Ca2Mg2As2IBr (Pmm2)

This crystal was modelled from CaMgAsI (Pmm2; itself a randomly generated crystal) by making a 1 + 1 superlattice of I and Br (001) planes (on the ordered crystal's own axes).

Method
PBEsol: plane-wave DFT (VASP), gave the structure
HSE06@PBE: hybrid DFT (GPAW), at the PBEsol geometry
PET-OMat-S: machine-learned potential, relaxed for itself

Computing times, on virtual CPUs of a shared server
Method | k-points | One run
PBEsol (VASP) | 6×5×2 | not given
GLLB-SC (GPAW) | 6×5×2 | 4.9 min on 2 CPUs
HSE06@PBE (GPAW) | 3×3×1 | 1.8 min on 2 CPUs
PET-OMat-S | n/a | under 1 s on 1 CPU
One run is the wall time to compute the 8-atom cell from scratch, at fixed geometry with those k-points, plus any analysis of its bands, orbitals and charges, which differs between methods.

Spin-orbit coupling is left out of the properties listed below, though the crystal holds I. The formation energy's elemental references include the Br2 molecule and the I2 molecule.

Structure
{"space_group": "Pmm2 (No. 25)", "abc_angstrom": [4.542, 4.715, 12.651], "angles": [90, 90, 90], "sites": [["Mg", "1d", 0.5, 0.5, 0.0724], ["Mg", "1d", 0.5, 0.5, 0.5441], ["Ca", "1a", 0, 0, 0.2765], ["Ca", "1a", 0, 0, 0.7473], ["As", "1b", 0, 0.5, 0.1588], ["As", "1b", 0, 0.5, 0.6295], ["Br", "1c", 0.5, 0, 0.4177], ["I", "1c", 0.5, 0, 0.9175]]}

Properties
Property | Method and value
Band gap (eV) | PBEsol gives 0.98, HSE06@PBE gives 1.75
Formation energy (eV/atom) | PBEsol gives −0.971, PET-OMat-S gives −0.998
Volume per atom (Å³) | PBEsol gives 33.86, PET-OMat-S gives 35.42
Bulk modulus (GPa) | PET-OMat-S gives 23
Harmonic-mean electron mass (m_e) | PBEsol gives 0.199
Harmonic-mean hole mass (m_e) | PBEsol gives 1.74

In PBEsol the gap is indirect; the valence edge is mainly As p. GLLB-SC in the program GPAW disagrees on the band gap, giving 2.82 eV.

Stability
At 0 K, PET-OMat-S finds no imaginary vibration in a supercell of 32 atoms.